Relaxed structures from a DFT study of S on Ti's site at the I2 stacking fault on (0001) in Ti (P63/mmc)

They can include metastable forms and reference structures, such as a clean host or a free molecule. Learned potentials proposed many of the starting structures, and made any amorphous part.

A guest at one site (STi119), relaxed in r2SCAN:
120
Lattice="8.8077 -5.0851 0 0 10.1703 0 -1.468 -0.8475 23.2781" pbc="T T T"
Ti 5.874 -3.391 2.309
Ti 7.344 -0.851 2.279
Ti 1.485 -0.836 2.304
Ti 4.388 -0.834 2.303
Ti 0.018 1.704 2.304
Ti 2.934 1.694 2.309
Ti 5.857 1.701 2.302
Ti 1.472 4.217 2.303
Ti 4.402 4.222 2.302
Ti 7.333 4.234 2.28
Ti 0.001 6.782 2.309
Ti 2.935 6.785 2.279
Ti 7.375 -2.558 4.604
Ti 4.399 -2.504 4.599
Ti -0.057 -0.033 4.584
Ti 5.928 -0.033 4.586
Ti 2.937 0.055 4.645
Ti 1.516 2.516 4.645
Ti 4.359 2.517 4.635
Ti 7.303 2.525 4.604
Ti 0.031 5.062 4.599
Ti 2.936 5.15 4.586
Ti 5.838 5.062 4.604
Ti 1.472 7.667 4.604
Ti 5.867 -3.392 6.913
Ti 7.377 -0.87 6.931
Ti 1.43 -0.804 6.918
Ti 4.437 -0.811 6.918
Ti 0.018 1.64 6.918
Ti 5.837 1.641 6.917
Ti 1.517 4.248 6.918
Ti 4.34 4.235 6.917
Ti 7.299 4.214 6.93
Ti -0.004 6.776 6.913
Ti 2.936 6.824 6.931
S 2.944 1.699 6.984
Ti 2.937 0.035 9.199
Ti 1.499 2.526 9.199
Ti 4.373 2.525 9.206
Ti 7.372 -2.581 9.258
Ti 4.42 -2.496 9.262
Ti -0.077 -0.044 9.291
Ti 5.946 -0.045 9.291
Ti 7.304 2.504 9.258
Ti 0.049 5.076 9.262
Ti 5.82 5.073 9.258
Ti 2.935 5.172 9.291
Ti 1.45 7.675 9.258
Ti 1.468 0.848 11.545
Ti 4.404 0.847 11.545
Ti 2.935 3.39 11.545
Ti 7.321 -4.249 11.624
Ti 2.936 -1.665 11.562
Ti 5.892 -1.704 11.627
Ti 7.358 0.837 11.626
Ti 0.026 3.375 11.562
Ti 5.848 3.377 11.564
Ti 1.47 5.955 11.627
Ti 4.403 5.954 11.626
Ti -0.019 8.465 11.624
Ti 7.358 -0.855 13.948
Ti 1.469 -0.84 13.929
Ti 4.402 -0.838 13.93
Ti 0.007 1.692 13.929
Ti 2.938 1.696 13.908
Ti 5.865 1.69 13.931
Ti 1.475 4.231 13.93
Ti 4.396 4.234 13.931
Ti 7.326 4.23 13.947
Ti 2.938 6.8 13.948
Ti 5.873 -3.392 13.966
Ti -0.001 6.782 13.966
Ti 7.345 -4.237 16.281
Ti 2.936 -1.693 16.271
Ti 5.87 -1.691 16.278
Ti 1.472 0.85 16.265
Ti 7.336 0.849 16.282
Ti 4.402 0.85 16.268
Ti 0.002 3.389 16.271
Ti 2.937 3.387 16.268
Ti 5.872 3.39 16.268
Ti 1.471 5.929 16.278
Ti 4.403 5.929 16.282
Ti 0.004 8.48 16.281
Ti 5.872 -3.386 18.598
Ti 7.339 -0.85 18.595
Ti 1.469 -0.841 18.594
Ti 4.407 -0.847 18.592
Ti 0.006 1.693 18.594
Ti 2.934 1.694 18.592
Ti 5.871 1.699 18.593
Ti 1.47 4.24 18.592
Ti 4.406 4.235 18.593
Ti 7.336 4.235 18.594
Ti 0.004 6.778 18.598
Ti 2.933 6.78 18.595
Ti 7.341 -4.237 20.921
Ti 2.936 -1.695 20.919
Ti 5.871 -1.694 20.929
Ti 1.47 0.848 20.924
Ti 4.405 0.849 20.919
Ti 7.34 0.848 20.923
Ti 0 3.391 20.919
Ti 2.938 3.39 20.919
Ti 5.874 3.391 20.928
Ti 1.469 5.931 20.929
Ti 4.405 5.933 20.923
Ti 0.001 8.476 20.921
Ti 2.945 -3.384 23.247
Ti 5.873 -3.401 23.247
Ti 1.469 -0.851 23.25
Ti -1.458 -0.842 23.244
Ti 4.395 -0.842 23.242
Ti -0.002 1.697 23.25
Ti 5.872 1.685 23.246
Ti -1.458 4.243 23.247
Ti 1.468 4.227 23.242
Ti 4.395 4.243 23.246
Ti -0.008 6.787 23.247
Ti 2.94 1.697 23.251

A guest at one site (STi119), relaxed in r2SCAN:
120
Lattice="8.8077 -5.0851 0 0 10.1703 0 -1.468 -0.8475 23.2781" pbc="T T T"
Ti 5.818 -3.359 2.266
Ti 7.344 -0.897 2.298
Ti 1.417 -0.82 2.311
Ti 4.359 -0.827 2.301
Ti -0.001 1.637 2.311
Ti 2.989 1.726 2.266
Ti 5.913 1.724 2.301
Ti 1.463 4.188 2.301
Ti 4.449 4.259 2.301
Ti 7.387 4.265 2.308
Ti 0 6.719 2.266
Ti 2.896 6.809 2.298
Ti 7.335 -2.614 4.594
Ti 4.388 -2.536 4.594
S -0.003 -0.002 4.61
Ti 2.873 0.04 4.595
Ti 5.872 -0.001 4.594
Ti 1.472 2.468 4.595
Ti 4.419 2.551 4.593
Ti 7.408 2.579 4.595
Ti -0.002 5.068 4.594
Ti 2.936 5.086 4.594
Ti 5.938 5.126 4.595
Ti 1.404 7.659 4.594
Ti 5.81 -3.356 6.942
Ti 7.347 -0.899 6.906
Ti 1.418 -0.821 6.892
Ti 4.354 -0.831 6.905
Ti -0.002 1.639 6.892
Ti 2.996 1.73 6.941
Ti 5.911 1.727 6.905
Ti 1.458 4.186 6.905
Ti 4.451 4.255 6.905
Ti 7.385 4.264 6.894
Ti -0.002 6.71 6.942
Ti 2.895 6.812 6.906
Ti 7.352 -2.55 9.243
Ti -0.001 -0.001 9.246
Ti 2.923 -0.008 9.241
Ti 5.87 -0.001 9.216
Ti 1.455 2.535 9.241
Ti 7.338 2.555 9.243
Ti 2.934 5.084 9.216
Ti 5.881 5.077 9.243
Ti 1.467 7.642 9.243
Ti 4.4 -2.541 9.259
Ti 4.406 2.544 9.259
Ti -0.001 5.081 9.259
Ti 7.339 -4.236 11.6
Ti 2.931 -1.689 11.609
Ti 5.871 -1.69 11.594
Ti 1.469 0.848 11.599
Ti 4.411 0.847 11.594
Ti 7.337 0.844 11.594
Ti 0.003 3.383 11.609
Ti 2.939 3.397 11.594
Ti 5.878 3.394 11.61
Ti 1.472 5.93 11.594
Ti 4.399 5.932 11.594
Ti 0.001 8.474 11.6
Ti 5.871 -3.389 13.94
Ti 1.468 -0.846 13.947
Ti 4.407 -0.846 13.943
Ti 7.339 -0.846 13.941
Ti 0.001 1.695 13.947
Ti 2.938 1.696 13.937
Ti 5.872 1.693 13.943
Ti 1.47 4.24 13.943
Ti 4.402 4.239 13.943
Ti 7.342 4.239 13.945
Ti 0.001 6.779 13.94
Ti 2.937 6.779 13.941
Ti 7.34 -4.24 16.283
Ti 2.938 -1.699 16.283
Ti 5.876 -1.693 16.279
Ti 1.472 0.85 16.281
Ti 4.4 0.849 16.279
Ti 7.341 0.846 16.278
Ti -0.002 3.394 16.283
Ti 2.935 3.386 16.279
Ti 5.874 3.392 16.284
Ti 1.472 5.935 16.279
Ti 4.403 5.934 16.278
Ti -0.002 8.477 16.283
Ti 5.87 -3.388 18.596
Ti 1.47 -0.847 18.598
Ti 4.405 -0.847 18.6
Ti 7.339 -0.847 18.605
Ti 0.002 1.697 18.598
Ti 2.936 1.695 18.604
Ti 5.871 1.694 18.597
Ti 1.468 4.238 18.6
Ti 4.402 4.237 18.597
Ti 7.339 4.237 18.601
Ti 0.001 6.778 18.596
Ti 2.936 6.78 18.605
Ti 7.34 -4.231 20.93
Ti 2.938 -1.685 20.933
Ti 5.862 -1.698 20.933
Ti 1.46 0.843 20.927
Ti 4.412 0.841 20.932
Ti 7.34 0.858 20.925
Ti 0.01 3.387 20.933
Ti 2.934 3.4 20.932
Ti 5.866 3.387 20.932
Ti 1.461 5.926 20.933
Ti 4.413 5.927 20.925
Ti 0.006 8.472 20.93
Ti 7.341 -0.858 23.24
Ti 2.947 1.701 23.241
Ti 2.927 6.786 23.24
Ti 5.885 -3.401 23.256
Ti 1.453 -0.854 23.258
Ti -1.467 -0.847 23.251
Ti 4.403 -0.847 23.275
Ti -0.013 1.686 23.258
Ti 5.874 1.709 23.258
Ti 1.468 4.237 23.275
Ti 4.417 4.233 23.258
Ti -0.003 6.797 23.256

A guest at one site (STi119), relaxed in r2SCAN:
120
Lattice="8.8077 -5.0851 0 0 10.1703 0 -1.468 -0.8475 23.2781" pbc="T T T"
Ti 5.868 -3.389 2.279
Ti 7.353 -0.852 2.279
Ti 1.465 -0.771 2.279
Ti 4.405 -0.777 2.279
Ti 0.064 1.654 2.279
S 2.938 1.696 2.277
Ti 5.797 1.655 2.279
Ti 1.529 4.203 2.279
Ti 4.332 4.193 2.279
Ti 7.328 4.231 2.279
Ti 0 6.777 2.279
Ti 2.938 6.794 2.279
Ti 7.385 -2.564 4.571
Ti 4.399 -2.492 4.576
Ti -0.054 -0.031 4.611
Ti 5.925 -0.031 4.61
Ti 2.937 0.057 4.561
Ti 1.518 2.515 4.561
Ti 4.356 2.515 4.568
Ti 7.292 2.52 4.57
Ti 0.041 5.055 4.576
Ti 2.935 5.147 4.61
Ti 5.828 5.055 4.57
Ti 1.472 7.678 4.571
Ti 5.873 -3.392 6.884
Ti 7.346 -0.855 6.915
Ti 1.482 -0.84 6.905
Ti 4.389 -0.836 6.906
Ti 0.014 1.704 6.905
Ti 2.932 1.693 6.908
Ti 5.859 1.7 6.906
Ti 1.471 4.219 6.906
Ti 4.402 4.224 6.906
Ti 7.328 4.231 6.913
Ti -0.001 6.782 6.884
Ti 2.932 6.789 6.915
Ti 4.406 -2.549 9.246
Ti 7.333 -2.544 9.248
Ti 7.346 2.541 9.248
Ti -0.004 5.091 9.246
Ti 5.873 5.091 9.248
Ti 1.463 7.623 9.248
Ti 0.004 0.002 9.257
Ti 2.936 -0.001 9.253
Ti 5.865 0.003 9.26
Ti 1.467 2.543 9.253
Ti 4.402 2.541 9.252
Ti 2.935 5.078 9.26
Ti 7.341 -4.237 11.604
Ti 2.937 -1.697 11.604
Ti 5.872 -1.695 11.602
Ti 1.468 0.847 11.61
Ti 4.405 0.848 11.613
Ti 7.341 0.848 11.605
Ti -0.001 3.392 11.604
Ti 2.937 3.391 11.613
Ti 5.874 3.391 11.603
Ti 1.468 5.933 11.602
Ti 4.405 5.933 11.605
Ti 0.001 8.475 11.604
Ti 5.873 -3.386 13.95
Ti 4.406 -0.851 13.947
Ti 1.47 -0.846 13.95
Ti 7.336 -0.848 13.948
Ti 0.002 1.696 13.95
Ti 1.466 4.241 13.947
Ti 7.339 4.237 13.947
Ti 0.004 6.779 13.95
Ti 2.934 6.777 13.948
Ti 2.935 1.694 13.953
Ti 5.874 1.7 13.95
Ti 4.41 4.237 13.95
Ti 7.339 -4.238 16.284
Ti 2.937 -1.697 16.284
Ti 5.874 -1.694 16.292
Ti 1.469 0.848 16.287
Ti 4.406 0.848 16.284
Ti 7.341 0.847 16.287
Ti -0.001 3.392 16.284
Ti 2.938 3.392 16.284
Ti 5.874 3.391 16.292
Ti 1.47 5.934 16.292
Ti 4.405 5.934 16.287
Ti -0.001 8.475 16.284
Ti 5.87 -3.399 18.609
Ti 1.468 -0.854 18.606
Ti 4.396 -0.843 18.6
Ti 7.347 -0.84 18.61
Ti -0.005 1.699 18.606
Ti 2.942 1.698 18.608
Ti 5.875 1.686 18.609
Ti 1.468 4.228 18.6
Ti 4.398 4.245 18.609
Ti 7.349 4.243 18.603
Ti -0.008 6.783 18.609
Ti 2.946 6.783 18.61
Ti 7.356 -4.23 20.941
Ti 2.923 -1.683 20.94
Ti 5.881 -1.702 20.924
Ti 1.466 0.846 20.93
Ti 4.392 0.852 20.94
Ti 0.005 3.373 20.94
Ti 2.934 3.378 20.94
Ti 5.86 3.383 20.924
Ti 1.467 5.944 20.924
Ti 0.015 8.485 20.941
Ti 7.341 0.85 20.961
Ti 4.407 5.932 20.961
Ti 4.459 -0.879 23.22
Ti 7.285 4.206 23.217
Ti 1.468 4.301 23.22
Ti 5.919 -3.411 23.257
Ti 2.931 -3.339 23.252
Ti 1.469 -0.788 23.269
Ti 0.052 1.666 23.269
Ti 2.887 1.667 23.261
Ti 5.825 1.673 23.257
Ti -1.426 4.208 23.252
Ti 4.361 4.208 23.257
Ti 0.006 6.832 23.257

A guest at one site (STi119), relaxed in r2SCAN:
120
Lattice="8.8077 -5.0851 0 0 10.1703 0 -1.468 -0.8475 23.2781" pbc="T T T"
Ti 1.417 -0.82 2.247
Ti -0.002 1.637 2.247
Ti 5.815 -3.358 2.295
Ti 7.346 -0.898 2.261
Ti 4.357 -0.829 2.257
Ti 2.992 1.727 2.297
Ti 5.912 1.725 2.256
Ti 1.461 4.188 2.257
Ti 4.45 4.258 2.256
Ti 7.386 4.264 2.254
Ti -0.001 6.715 2.295
Ti 2.895 6.81 2.261
Ti 7.349 -2.554 4.57
Ti 4.392 -2.536 4.591
Ti 0.001 0.001 4.58
Ti 2.921 -0.007 4.569
Ti 5.869 0 4.551
Ti 1.455 2.533 4.569
Ti 4.416 2.55 4.589
Ti 7.341 2.553 4.57
Ti 0 5.072 4.591
Ti 2.934 5.082 4.551
Ti 5.881 5.081 4.57
Ti 1.463 7.642 4.57
Ti 5.881 -3.396 6.919
Ti 1.475 -0.853 6.911
Ti 7.326 -0.852 6.911
Ti 4.405 -0.835 6.912
Ti -0.001 1.704 6.911
Ti 2.924 1.688 6.917
Ti 5.88 1.685 6.912
Ti 1.479 4.233 6.912
Ti 4.4 4.249 6.912
Ti 7.331 4.232 6.91
Ti -0.001 6.791 6.919
Ti 2.925 6.771 6.911
Ti 4.405 -2.545 9.252
Ti 7.339 -2.541 9.261
Ti -0.001 -0.001 9.255
Ti 2.938 -0.001 9.26
Ti 5.872 -0.001 9.259
Ti 1.468 2.544 9.26
Ti 4.398 2.539 9.251
Ti 7.337 2.541 9.26
Ti -0.001 5.087 9.252
Ti 2.935 5.085 9.259
Ti 5.869 5.083 9.26
Ti 1.469 7.626 9.261
Ti 7.342 -4.239 11.612
Ti 2.939 -1.698 11.612
Ti 5.872 -1.694 11.611
Ti 1.467 0.847 11.608
Ti 7.343 0.847 11.61
Ti 4.403 0.851 11.612
Ti -0.001 3.394 11.612
Ti 2.938 3.388 11.612
Ti 5.872 3.39 11.612
Ti 1.469 5.932 11.611
Ti 4.405 5.936 11.61
Ti 0 8.478 11.612
Ti 5.872 -3.388 13.952
Ti 1.471 -0.845 13.953
Ti 4.405 -0.848 13.956
Ti 7.339 -0.847 13.958
Ti 0.004 1.696 13.953
Ti 2.936 1.695 13.958
Ti 5.872 1.694 13.953
Ti 1.469 4.239 13.956
Ti 4.403 4.238 13.953
Ti 7.34 4.238 13.951
Ti 0.002 6.779 13.952
Ti 2.936 6.78 13.958
Ti 7.341 -4.232 16.293
Ti 2.939 -1.686 16.296
Ti 5.864 -1.697 16.297
Ti 1.462 0.844 16.291
Ti 4.412 0.841 16.296
Ti 7.341 0.857 16.288
Ti 0.01 3.388 16.296
Ti 2.934 3.4 16.296
Ti 5.868 3.388 16.295
Ti 1.462 5.927 16.297
Ti 4.412 5.929 16.288
Ti 0.005 8.473 16.293
Ti 5.885 -3.402 18.617
Ti 1.453 -0.855 18.618
Ti 7.342 -0.858 18.6
Ti 4.402 -0.847 18.637
Ti -0.013 1.686 18.618
Ti 2.948 1.702 18.601
Ti 5.874 1.708 18.617
Ti 1.468 4.236 18.637
Ti 4.416 4.233 18.617
Ti 7.342 4.239 18.608
Ti -0.004 6.797 18.617
Ti 2.928 6.787 18.6
Ti 7.339 -4.296 20.95
Ti 2.889 -1.674 20.94
Ti 5.877 -1.746 20.936
Ti 7.339 0.785 20.903
Ti 1.523 0.879 20.902
Ti 4.447 0.878 20.941
Ti -0.005 3.339 20.94
Ti 2.984 3.413 20.941
Ti 5.921 3.418 20.944
Ti 1.426 5.962 20.936
Ti 4.349 5.964 20.903
Ti -0.051 8.504 20.95
Ti 5.871 -3.461 23.235
Ti 7.338 -0.862 23.234
Ti 1.403 -0.807 23.235
Ti 4.407 -0.848 23.234
Ti 0.003 1.619 23.235
Ti 2.948 1.702 23.234
Ti 5.944 1.739 23.235
Ti 1.469 4.24 23.234
S 7.336 4.236 23.238
Ti 4.478 4.278 23.235
Ti -0.062 6.815 23.235
Ti 2.922 6.785 23.234

A guest at one site (STi119), relaxed in r2SCAN:
120
Lattice="8.8077 -5.0851 0 0 10.1703 0 -1.468 -0.8475 23.2781" pbc="T T T"
Ti 5.894 -3.406 2.286
Ti 1.485 -0.861 2.299
Ti 7.33 -0.861 2.294
Ti 4.414 -0.834 2.295
Ti 0.01 1.701 2.3
Ti 2.928 1.683 2.286
Ti 5.896 1.678 2.292
Ti 1.492 4.22 2.295
Ti 7.337 4.229 2.3
Ti 4.415 4.252 2.294
Ti 0.01 6.793 2.287
Ti 2.926 6.768 2.294
Ti 7.356 -2.553 4.621
Ti 4.408 -2.546 4.585
Ti 0.009 -0.006 4.62
Ti 2.935 -0.01 4.623
Ti 5.88 -0.005 4.634
Ti 1.468 2.532 4.629
Ti 4.417 2.54 4.584
Ti 7.347 2.545 4.622
Ti 0.008 5.074 4.585
Ti 2.943 5.08 4.629
Ti 5.888 5.076 4.628
Ti 1.475 7.634 4.628
Ti 5.827 -3.361 6.907
Ti 4.378 -0.856 6.941
Ti 7.365 -0.881 6.939
Ti 3.001 1.717 6.907
Ti 5.894 1.72 6.94
Ti 1.461 4.211 6.941
Ti 4.436 4.23 6.939
Ti 0.002 6.713 6.907
Ti 2.932 6.797 6.939
Ti 1.424 -0.816 6.974
Ti -0.001 1.627 6.973
Ti 7.404 4.256 6.971
Ti 1.444 2.477 9.249
Ti 5.947 5.083 9.249
Ti 1.442 7.674 9.249
Ti 4.418 -2.552 9.277
Ti 7.377 -2.602 9.256
S 0.009 -0.005 9.324
Ti 2.878 -0.005 9.258
Ti 5.879 -0.005 9.256
Ti 4.406 2.534 9.277
Ti 7.383 2.594 9.257
Ti 0.008 5.086 9.277
Ti 2.944 5.08 9.261
Ti 7.38 -4.262 11.554
Ti 5.928 -1.707 11.6
Ti 1.448 0.829 11.558
Ti 4.383 0.809 11.601
Ti 7.335 0.887 11.599
Ti 2.899 3.374 11.598
Ti 4.446 5.894 11.6
Ti 1.493 5.974 11.6
Ti 0.013 8.507 11.555
Ti 3.015 -1.739 11.65
Ti 5.813 3.347 11.651
Ti 0.011 3.466 11.652
Ti 5.908 -3.41 13.91
Ti 1.473 -0.849 13.908
Ti 0.009 1.684 13.907
Ti 2.921 1.677 13.914
Ti 7.356 4.237 13.909
Ti 0.009 6.805 13.91
Ti 4.426 -0.861 13.954
Ti 7.351 -0.836 13.956
Ti 5.869 1.683 13.954
Ti 1.479 4.248 13.954
Ti 4.4 4.225 13.953
Ti 2.96 6.77 13.956
Ti 7.353 -4.241 16.259
Ti 2.937 -1.691 16.285
Ti 5.877 -1.706 16.274
Ti 1.472 0.84 16.258
Ti 4.413 0.844 16.274
Ti 7.355 0.847 16.275
Ti 0.013 3.373 16.284
Ti 2.948 3.385 16.275
Ti 5.887 3.389 16.284
Ti 1.47 5.927 16.274
Ti 4.42 5.929 16.273
Ti 0.012 8.472 16.257
Ti 5.883 -3.396 18.588
Ti 1.475 -0.851 18.595
Ti 4.413 -0.852 18.597
Ti 7.351 -0.853 18.588
Ti 0.01 1.689 18.596
Ti 2.943 1.688 18.583
Ti 5.88 1.691 18.594
Ti 1.476 4.233 18.596
Ti 4.414 4.233 18.596
Ti 7.35 4.233 18.588
Ti 0.01 6.779 18.589
Ti 2.946 6.776 18.588
Ti 7.347 -4.251 20.918
Ti 2.944 -1.708 20.923
Ti 5.888 -1.697 20.921
Ti 1.484 0.845 20.917
Ti 4.406 0.847 20.921
Ti 7.348 0.835 20.918
Ti 0.003 3.39 20.925
Ti 2.943 3.377 20.92
Ti 5.888 3.388 20.925
Ti 1.484 5.93 20.921
Ti 4.407 5.933 20.919
Ti 0.002 8.475 20.919
Ti 5.882 -3.396 23.237
Ti 1.477 -0.853 23.239
Ti 4.412 -0.854 23.239
Ti 0.008 1.689 23.237
Ti 5.881 1.69 23.239
Ti 1.477 4.233 23.242
Ti 4.412 4.232 23.237
Ti 0.008 6.775 23.235
Ti 2.944 1.69 23.25
Ti -1.46 4.234 23.253
Ti 2.945 6.775 23.253
Ti -1.459 9.318 23.252

A guest at one site (STi119, net moment 0.2 μB), relaxed in r2SCAN:
120
Lattice="8.8077 -5.0851 0 0 10.1703 0 -1.468 -0.8475 23.2781" pbc="T T T"
Ti 2.939 6.749 2.238
Ti 5.906 -3.373 2.286
Ti 7.329 -0.898 2.312
Ti 1.526 -0.825 2.329
Ti 4.354 -0.823 2.33
Ti -0.031 1.718 2.291
Ti 5.911 1.716 2.289
Ti 1.509 4.237 2.256
Ti 4.371 4.238 2.258
Ti 7.356 4.187 2.311
Ti -0.026 6.799 2.288
Ti 2.939 1.617 2.407
Ti 4.395 -2.544 4.542
Ti 0.045 5.077 4.541
Ti 5.833 5.078 4.541
Ti 1.484 7.629 4.543
Ti 0.024 0.015 4.576
Ti 5.854 0.017 4.577
Ti 1.483 2.61 4.558
Ti 4.396 2.608 4.557
Ti 2.938 5.164 4.584
Ti 7.364 -2.591 4.699
Ti 7.321 2.494 4.698
Ti 2.938 0.185 5.117
Ti 5.833 -3.542 6.911
Ti 1.269 -1.124 6.896
Ti 4.607 -1.124 6.896
Ti 7.418 -0.812 6.901
Ti 0.303 1.495 6.898
Ti 5.574 1.496 6.898
Ti 1.497 4.208 6.925
Ti 4.377 4.208 6.924
Ti 7.265 4.273 6.9
Ti 0.043 6.628 6.91
Ti 2.938 6.789 6.927
S 2.938 2.046 6.956
Ti 2.939 0.114 8.716
Ti 7.415 -2.587 9.13
Ti 7.272 2.498 9.13
Ti 4.446 -2.533 9.292
Ti -0.027 -0.042 9.258
Ti 5.902 -0.042 9.259
Ti 1.518 2.601 9.262
Ti 4.359 2.599 9.261
Ti 0.039 5.084 9.303
Ti 5.837 5.082 9.303
Ti 2.939 5.2 9.291
Ti 1.432 7.638 9.292
Ti 2.942 -1.676 11.506
Ti 1.511 0.845 11.471
Ti 4.369 0.843 11.473
Ti 7.352 -4.229 11.592
Ti 5.934 -1.715 11.596
Ti 7.34 0.857 11.594
Ti 0.013 3.369 11.574
Ti 2.942 3.433 11.598
Ti 5.868 3.37 11.572
Ti 4.412 5.949 11.647
Ti 1.47 5.952 11.643
Ti -0.054 8.453 11.596
Ti 5.9 -3.382 13.948
Ti 1.478 -0.843 13.883
Ti 4.405 -0.845 13.886
Ti 7.357 -0.844 13.94
Ti 0.029 1.677 13.907
Ti 2.939 1.682 13.888
Ti 5.854 1.68 13.904
Ti 1.476 4.237 13.945
Ti 7.328 4.241 13.937
Ti 2.939 6.816 13.935
Ti 4.407 4.233 13.95
Ti -0.017 6.786 13.952
Ti 2.934 -1.681 16.25
Ti 1.475 0.839 16.247
Ti 4.412 0.849 16.242
Ti 7.343 -4.232 16.269
Ti 5.867 -1.694 16.266
Ti 7.334 0.853 16.271
Ti 0.005 3.386 16.259
Ti 2.935 3.383 16.268
Ti 5.882 3.377 16.263
Ti 1.473 5.924 16.269
Ti 4.414 5.935 16.269
Ti 0.02 8.487 16.263
Ti 5.876 -3.391 18.598
Ti 7.346 -0.852 18.583
Ti 1.47 -0.849 18.596
Ti 4.407 -0.846 18.576
Ti 0.01 1.691 18.58
Ti 2.94 1.687 18.578
Ti 5.867 1.69 18.593
Ti 1.47 4.234 18.592
Ti 4.408 4.238 18.582
Ti 7.346 4.233 18.58
Ti 0.001 6.785 18.581
Ti 2.944 6.784 18.577
Ti 7.357 -4.248 20.917
Ti 2.947 -1.698 20.922
Ti 5.868 -1.68 20.918
Ti 4.395 0.838 20.918
Ti 7.357 0.837 20.918
Ti 1.473 0.856 20.927
Ti -0.015 3.374 20.916
Ti 2.958 3.373 20.914
Ti 5.883 3.404 20.917
Ti 4.393 5.922 20.922
Ti 1.472 5.95 20.904
Ti -0.003 8.474 20.928
Ti 2.942 -3.38 23.24
Ti 5.885 -3.388 23.222
Ti 7.332 -0.852 23.25
Ti 5.868 1.697 23.221
Ti 1.473 4.244 23.188
Ti 4.417 4.231 23.249
Ti -0.001 6.787 23.24
Ti 1.473 -0.852 23.275
Ti 4.404 -0.858 23.258
Ti 0.022 1.676 23.253
Ti 2.921 1.678 23.255
Ti -1.463 9.314 23.259

A guest at one site (STi119, net moment 0.2 μB), relaxed in r2SCAN:
120
Lattice="8.8077 -5.0851 0 0 10.1703 0 -1.468 -0.8475 23.2781" pbc="T T T"
Ti 2.887 -0.03 0.018
Ti 1.474 7.688 0.015
Ti 0.062 -0.036 0.074
Ti 4.39 -0.859 2.238
Ti 7.332 -0.882 2.237
Ti -0.053 1.707 2.247
Ti 4.433 4.264 2.237
Ti 7.301 4.283 2.249
Ti 2.939 6.801 2.239
Ti 5.801 -3.349 2.258
Ti 2.926 1.695 2.275
Ti -0.001 6.79 2.275
Ti 5.914 1.701 2.376
Ti 1.484 4.199 2.377
Ti 1.301 -0.752 2.75
S 8.488 -4.9 4.586
Ti 4.419 -2.551 4.593
Ti 7.336 -2.585 4.582
Ti 5.958 -0.078 4.583
Ti 3.219 0.008 4.589
Ti 1.462 2.245 4.589
Ti 4.408 2.608 4.593
Ti 7.596 2.697 4.588
Ti 3.047 5.049 4.582
Ti -0.055 5.05 4.593
Ti 5.908 5.111 4.586
Ti 1.603 7.379 4.59
Ti 1.284 -0.741 6.411
Ti 5.907 1.69 6.84
Ti 1.489 4.209 6.84
Ti 4.386 -0.862 6.945
Ti 7.315 -0.885 6.948
Ti -0.062 1.724 6.926
Ti 2.902 1.686 6.915
Ti 4.422 4.276 6.949
Ti 7.283 4.272 6.929
Ti -0.012 6.813 6.915
Ti 2.94 6.797 6.945
Ti 5.795 -3.345 6.97
Ti 0.043 -0.025 9.097
Ti 2.919 -0.021 9.214
Ti 5.876 -0.003 9.24
Ti 4.405 2.517 9.218
Ti 7.303 2.533 9.24
Ti 1.458 2.576 9.238
Ti 0.023 5.099 9.218
Ti 2.936 5.08 9.241
Ti 1.481 7.65 9.212
Ti 4.422 -2.552 9.308
Ti 7.353 -2.558 9.277
Ti 5.892 5.078 9.276
Ti 0.006 8.482 11.544
Ti 7.359 -4.249 11.598
Ti 2.932 -1.691 11.603
Ti 5.884 -1.698 11.631
Ti 1.465 0.842 11.55
Ti 4.4 0.832 11.569
Ti 7.348 0.84 11.598
Ti 0.021 3.407 11.603
Ti 2.948 3.387 11.599
Ti 5.868 3.366 11.612
Ti 1.48 5.946 11.577
Ti 4.413 5.926 11.621
Ti 1.454 -0.846 13.923
Ti 4.408 -0.84 13.944
Ti 0.014 1.705 13.928
Ti 2.942 1.68 13.923
Ti 5.863 1.679 13.939
Ti 1.471 4.243 13.94
Ti 7.356 4.223 13.929
Ti 0.009 6.799 13.924
Ti 2.948 6.775 13.943
Ti 5.878 -3.402 13.951
Ti 7.361 -0.85 13.952
Ti 4.41 4.238 13.95
Ti 7.352 -4.245 16.273
Ti 2.939 -1.693 16.27
Ti 5.877 -1.694 16.279
Ti 1.475 0.846 16.267
Ti 4.408 0.849 16.287
Ti 7.35 0.849 16.27
Ti 0.005 3.383 16.292
Ti 2.941 3.384 16.271
Ti 5.883 3.391 16.277
Ti 1.468 5.932 16.268
Ti 4.407 5.93 16.291
Ti 0.007 8.472 16.288
Ti 5.898 -3.383 18.597
Ti 4.406 -0.865 18.602
Ti 1.478 -0.842 18.604
Ti 7.334 -0.833 18.603
Ti 0.006 1.679 18.599
Ti 2.922 1.697 18.599
Ti 5.89 1.699 18.598
Ti 1.488 4.244 18.599
Ti 4.409 4.213 18.6
Ti 7.335 4.242 18.611
Ti 0 6.771 18.606
Ti 2.922 6.791 18.59
Ti 7.347 -4.257 20.941
Ti 2.93 -1.682 20.93
Ti 5.878 -1.69 20.938
Ti 1.474 0.838 20.945
Ti 4.411 0.856 20.911
Ti 7.35 0.851 20.947
Ti -0.001 3.384 20.912
Ti 2.934 3.383 20.938
Ti 5.895 3.394 20.941
Ti 1.457 5.931 20.927
Ti 4.403 5.935 20.879
Ti 0.01 8.472 20.958
Ti 5.858 -3.418 23.222
Ti 4.422 4.266 23.221
Ti 2.958 6.768 23.199
Ti 4.401 -0.815 23.252
Ti 0.003 1.736 23.254
Ti 2.968 1.662 23.264
Ti 5.839 1.676 23.256
Ti -1.423 4.228 23.264
Ti 1.439 4.226 23.253
